Relaxed point defects in CsLaTe2 (R-3m)

Each is one defect in a periodic cell, named by the atoms that it adds and removes. Nearby atoms may have rearranged, and its site needn't be the most stable one. Unless it was free, the lattice is the bulk crystal's, which may come from another functional.

One Te vacancy (Cs12La12Te23, charge +2), relaxed in r2SCAN+rVV10:
47
Lattice="9.4581 0 0 4.729 8.1909 0 0 0 26.5588" pbc="T T T"
Te 9.442 5.439 2.463
Te 2.344 1.347 2.761
Te 7.15 1.311 2.827
Te 4.717 5.56 2.846
La 9.48 2.891 4.281
La 11.613 6.71 4.302
La 7.27 6.759 4.287
La 4.74 2.744 4.488
Te 7.186 4.143 6.12
Te 11.775 4.095 6.186
Te 9.442 8.167 6.2
Cs 9.465 5.466 9.022
Cs 2.417 1.397 9.071
Cs 7.056 1.404 9.06
Cs 4.741 5.41 9.057
Te 4.727 2.727 11.547
Te 9.455 2.726 11.516
Te 7.091 6.822 11.515
Te 11.821 6.823 11.517
La 7.107 4.102 13.334
La 11.815 4.098 13.333
La 4.731 8.189 13.319
La 9.459 8.182 13.333
Te 2.362 1.362 15.031
Te 7.093 1.365 15.027
Te 4.729 5.456 15.028
Te 9.459 5.46 15.043
Cs 4.729 2.731 17.713
Cs 9.459 2.73 17.712
Cs 7.093 6.826 17.712
Cs 11.825 6.828 17.712
Te 0.001 0.001 20.351
Te 7.1 4.1 20.364
Te 11.82 4.097 20.369
Te 9.458 8.189 20.369
La 2.355 1.361 22.076
La 7.102 1.362 22.073
La 4.732 5.47 22.072
La 9.458 5.46 22.094
Te 4.729 2.732 23.832
Te 9.458 2.73 23.894
Te 7.092 6.827 23.891
Te 11.833 6.832 23.879
Cs 4.731 0.069 26.344
Cs 2.431 4.06 26.345
Cs 7.008 4.047 26.351
Cs 14.178 8.185 26.411

One Cs vacancy (Cs11La12Te24, charge -1), relaxed in r2SCAN+rVV10:
47
Lattice="9.4581 0 0 4.729 8.1909 0 0 0 26.5588" pbc="T T T"
Te 2.374 1.378 2.702
Te 7.086 1.375 2.704
Te 4.73 5.459 2.702
Te 9.459 5.468 2.681
La 4.731 2.739 4.432
La 9.457 2.722 4.403
La 7.08 6.841 4.401
La 11.834 6.836 4.405
Te 9.459 0.005 6.205
Te 7.111 4.113 6.216
Te 11.81 4.109 6.217
Te 9.46 8.182 6.213
Cs 2.36 1.365 8.827
Cs 7.094 1.37 8.825
Cs 4.727 5.462 8.823
Cs 9.457 5.461 8.839
Te 4.729 2.73 11.521
Te 9.458 2.729 11.521
Te 7.093 6.825 11.523
Te 11.823 6.826 11.522
La 2.364 4.094 13.277
La 7.095 4.093 13.276
La 4.729 8.189 13.276
La 9.458 8.19 13.277
Te 2.364 1.363 15.033
Te 7.095 1.363 15.032
Te 4.731 5.459 15.03
Te 9.458 5.46 15.035
Cs 4.733 2.733 17.705
Cs 9.46 2.733 17.723
Cs 7.093 6.827 17.722
Cs 11.831 6.832 17.719
Te 0.001 0.002 20.34
Te 4.731 0.018 20.336
Te 2.38 4.092 20.338
Te 7.078 4.088 20.341
La 2.356 1.365 22.138
La 7.113 1.361 22.147
La 4.732 5.488 22.148
La 9.458 5.465 22.12
Te 9.462 2.742 23.844
Te 7.104 6.828 23.846
Te 11.814 6.825 23.849
Te 4.73 2.734 23.859
Cs 4.727 0.004 26.555
Cs 7.097 4.101 26.555
Cs 11.822 4.101 26.556

One La vacancy (Cs12La11Te24, charge -3), relaxed in r2SCAN+rVV10:
47
Lattice="9.4581 0 0 4.729 8.1909 0 0 0 26.5588" pbc="T T T"
Te 2.358 1.36 2.633
Te 7.094 1.36 2.633
Te 4.725 5.463 2.634
Te 9.454 5.458 2.634
La 4.73 2.732 4.436
La 9.458 2.738 4.439
La 7.099 6.823 4.44
La 11.818 6.824 4.438
Te 4.728 0.009 6.127
Te 9.457 0.001 6.117
Te 2.371 4.093 6.128
Te 7.086 4.092 6.13
Cs 9.463 5.47 9
Cs 2.321 1.337 9.109
Cs 7.18 1.331 9.122
Cs 4.742 5.557 9.123
Te 4.732 2.727 11.425
Te 9.46 2.822 11.495
Te 7.173 6.782 11.498
Te 11.733 6.769 11.487
La 2.371 4.083 13.269
La 7.086 4.088 13.271
La 9.459 8.189 13.27
Te 2.454 1.407 15.063
Te 7.015 1.403 15.052
Te 4.725 5.362 15.057
Te 9.458 5.452 15.099
Cs 9.447 2.616 17.435
Cs 6.999 6.855 17.44
Cs 11.881 6.852 17.448
Cs 4.722 2.712 17.549
Te 0.005 0.002 20.428
Te 7.104 4.1 20.425
Te 11.819 4.101 20.424
Te 9.46 8.185 20.426
La 2.37 1.371 22.118
La 7.094 1.367 22.118
La 4.732 5.459 22.117
La 9.461 5.462 22.122
Te 4.735 2.734 23.927
Te 9.463 2.732 23.93
Te 7.096 6.831 23.928
Te 11.831 6.831 23.931
Cs 0.001 0.002 26.55
Cs 4.731 0.002 26.551
Cs 2.366 4.097 26.551
Cs 7.096 4.098 26.552

One La vacancy (Cs12La11Te24, charge -1), relaxed in r2SCAN+rVV10:
47
Lattice="9.4581 0 0 4.729 8.1909 0 0 0 26.5588" pbc="T T T"
Cs 0.003 0.001 0.001
Cs 4.729 0.001 0.001
Cs 2.366 4.096 0.002
Cs 7.096 4.098 0.002
Te 2.35 1.358 2.639
Te 7.09 1.36 2.649
Te 4.722 5.463 2.649
Te 9.456 5.461 2.657
La 4.706 2.721 4.408
La 9.451 2.729 4.422
La 7.087 6.826 4.424
La 11.821 6.826 4.434
Te 7.049 4.07 6.12
Te 0 0.002 6.156
Te 4.722 0.007 6.153
Te 2.361 4.09 6.157
Cs 9.295 5.392 8.81
Cs 7.138 1.336 8.965
Cs 2.344 1.355 8.966
Cs 4.725 5.507 8.964
Te 11.558 6.665 11.383
Te 4.734 2.727 11.471
Te 9.477 2.753 11.549
Te 7.084 6.85 11.575
La 2.367 4.089 13.276
La 7.091 4.091 13.274
La 9.459 8.183 13.272
Te 7.098 1.334 14.975
Te 4.71 5.431 15.005
Te 9.454 5.454 15.075
Te 2.633 1.511 15.166
Cs 9.469 2.675 17.582
Cs 11.844 6.831 17.585
Cs 7.053 6.853 17.582
Cs 4.89 2.795 17.744
Te 2.37 4.099 20.392
Te 7.142 4.122 20.429
Te 4.729 8.19 20.395
Te 9.469 8.186 20.398
La 2.37 1.365 22.12
La 7.104 1.368 22.131
La 4.738 5.464 22.128
La 9.485 5.472 22.145
Te 4.732 2.731 23.9
Te 9.468 2.729 23.909
Te 7.098 6.83 23.908
Te 11.841 6.835 23.917

One interstitial Te atom (Cs12La12Te25, charge -2), loosely relaxed in r2SCAN+rVV10:
49
Lattice="9.4581 0 0 4.729 8.1909 0 0 0 26.5588" pbc="T T T"
Cs 7.162 4.126 0.009
Cs 11.721 4.105 0.038
Cs 9.425 8.1 0.041
Te 2.353 1.359 2.704
Te 7.109 1.361 2.692
Te 4.733 5.471 2.69
Te 9.458 5.46 2.761
La 4.734 2.73 4.408
La 9.46 2.72 4.444
La 7.084 6.833 4.443
La 11.84 6.832 4.438
Te 0.004 0.003 6.217
Te 4.736 0.008 6.185
Te 2.378 4.096 6.187
Te 7.094 4.095 6.185
Cs 2.393 1.381 8.833
Cs 7.1 1.39 8.821
Cs 4.754 5.451 8.82
Cs 9.471 5.467 8.821
Te 4.763 2.745 11.411
Te 9.466 2.733 11.396
Te 7.096 6.828 11.396
Te 11.871 6.85 11.372
La 0.028 0.019 13.179
La 7.142 4.124 13.229
La 11.833 4.134 13.177
La 9.498 8.172 13.171
Te 2.435 1.396 14.842
Te 9.503 5.484 14.811
Te 7.111 1.366 14.895
Te 4.742 5.482 14.9
Cs 9.58 2.145 17.697
Cs 4.848 2.812 17.723
Cs 6.699 7.195 17.716
Cs 12.106 7.003 17.777
Te 9.261 5.301 18.503
Te 4.738 0.274 20.524
Te 2.623 3.967 20.544
Te 6.8 3.932 20.658
Te 14.168 8.177 20.711
La 9.424 5.433 21.69
La 2.401 1.384 22.313
La 7.041 1.357 22.382
La 4.702 5.426 22.401
Te 9.459 2.841 23.944
Te 7.199 6.77 23.955
Te 11.697 6.755 23.992
Te 4.695 2.706 24.252
Cs 4.728 8.184 26.443

One interstitial Cs atom (Cs13La12Te24, charge +1), relaxed in r2SCAN+rVV10:
49
Lattice="9.4581 0 0 4.729 8.1909 0 0 0 26.5588" pbc="T T T"
Cs 0.01 0.004 0.108
Cs 4.733 0.008 0.11
Cs 2.376 4.09 0.109
Cs 7.098 4.095 0.104
Te 2.365 1.364 2.709
Te 7.096 1.366 2.708
Te 4.731 5.46 2.707
Te 9.456 5.459 2.705
La 11.823 6.825 4.447
La 4.73 2.732 4.451
La 9.458 2.73 4.453
La 7.094 6.826 4.453
Te 4.731 0 6.188
Te 9.457 -0.001 6.198
Te 2.366 4.097 6.19
Te 7.094 4.095 6.192
Cs 2.376 1.369 8.798
Cs 7.082 1.368 8.799
Cs 4.726 5.448 8.798
Cs 9.456 5.457 8.785
Te 4.734 2.732 11.473
Te 9.462 2.74 11.452
Te 7.105 6.821 11.453
Te 11.813 6.82 11.456
La 4.73 8.188 13.117
La 7.105 4.099 13.171
La 11.821 4.095 13.172
La 9.458 8.189 13.171
Te 2.384 1.376 14.926
Te 7.082 1.381 14.916
Te 4.739 5.441 14.918
Te 9.465 5.465 14.977
Cs 9.466 2.196 17.516
Cs 6.651 7.09 17.519
Cs 12.249 7.068 17.556
Cs 4.727 2.723 17.69
Cs 9.432 5.429 18.5
Te 4.746 0.07 20.472
Te 7.015 4.045 20.476
Te 2.449 4.068 20.475
Te 4.737 8.189 20.517
La 2.384 1.373 22.259
La 7.101 1.368 22.269
La 4.746 5.458 22.274
La 9.474 5.465 22.353
Te 4.737 2.727 23.99
Te 9.47 2.73 23.986
Te 7.107 6.83 23.989
Te 11.833 6.825 23.992

One interstitial La atom (Cs12La13Te24, charge +3), loosely relaxed in r2SCAN+rVV10:
49
Lattice="9.4581 0 0 4.729 8.1909 0 0 0 26.5588" pbc="T T T"
Cs 0.018 0.004 0.223
Cs 4.74 0.049 0.185
Cs 2.41 4.083 0.186
Cs 7.072 4.081 0.182
Te 2.371 1.372 2.715
Te 7.091 1.371 2.712
Te 4.733 5.453 2.72
Te 9.461 5.463 2.674
La 4.731 2.727 4.481
La 9.457 2.741 4.465
La 7.104 6.827 4.466
La 11.821 6.828 4.462
Te 0.004 0.002 6.193
Te 7.092 4.097 6.195
Te 11.823 4.099 6.193
Te 9.46 8.188 6.198
Cs 2.368 1.366 8.767
Cs 7.091 1.36 8.766
Cs 4.724 5.463 8.767
Cs 9.444 5.457 8.755
Te 4.738 2.739 11.539
Te 9.458 2.789 11.535
Te 7.146 6.802 11.533
Te 11.761 6.795 11.548
La 9.455 -0.001 13.095
La 4.719 0.034 13.209
La 2.388 4.073 13.208
La 7.069 4.088 13.201
Te 7.094 1.369 14.939
Te 4.727 5.464 14.938
Te 2.384 1.379 14.953
Te 9.468 5.466 15.507
Cs 9.461 2.198 17.457
Cs 4.72 2.722 17.539
Cs 6.648 7.083 17.457
Cs 12.259 7.078 17.47
La 9.44 5.432 18.669
Te 7.169 4.126 20.266
Te 11.741 4.147 20.281
Te 9.478 8.072 20.27
Te 4.727 8.182 20.409
La 2.335 1.317 22.172
La 7.145 1.34 22.18
La 4.75 5.507 22.181
La 9.488 5.47 22.522
Te 4.735 2.727 23.745
Te 9.474 2.659 23.905
Te 7.051 6.848 23.917
Te 11.893 6.855 23.924

Cs in place of one La atom (Cs13La11Te24, charge -2), relaxed in r2SCAN+rVV10:
48
Lattice="9.4581 0 0 4.729 8.1909 0 0 0 26.5588" pbc="T T T"
Cs 0.001 0 -0.002
Cs 4.73 0 -0.001
Cs 2.366 4.095 -0.001
Cs 7.096 4.096 -0.001
Te 2.356 1.359 2.628
Te 7.103 1.36 2.626
Te 4.731 5.469 2.625
Te 9.458 5.46 2.639
La 4.734 2.733 4.403
La 9.459 2.731 4.429
La 7.097 6.827 4.428
La 11.829 6.828 4.425
Te 4.734 0.021 6.111
Te 2.387 4.086 6.112
Te 7.077 4.085 6.118
Te 4.733 8.19 6.137
Cs 9.473 5.467 8.784
Cs 7.141 1.348 9.034
Cs 2.366 1.36 9.017
Cs 4.746 5.508 9.04
Te 9.462 2.967 11.366
Te 7.31 6.697 11.373
Te 11.623 6.696 11.369
Te 4.737 2.727 11.472
La 2.368 4.082 13.276
La 7.099 4.085 13.28
Cs 4.73 8.182 13.277
La 9.468 8.181 13.275
Te 9.46 5.451 15.082
Te 2.575 1.468 15.177
Te 6.887 1.478 15.192
Te 4.731 5.205 15.186
Cs 9.455 2.667 17.512
Cs 7.054 6.828 17.518
Cs 11.83 6.817 17.538
Cs 4.712 2.71 17.77
Te 7.116 4.104 20.436
Te 11.804 4.104 20.444
Te 4.733 8.189 20.416
Te 9.459 8.169 20.446
La 2.363 1.364 22.129
La 7.098 1.363 22.126
La 4.734 5.46 22.124
La 9.456 5.459 22.154
Te 4.732 2.73 23.916
Te 9.461 2.721 23.93
Te 7.086 6.83 23.93
Te 11.836 6.831 23.927
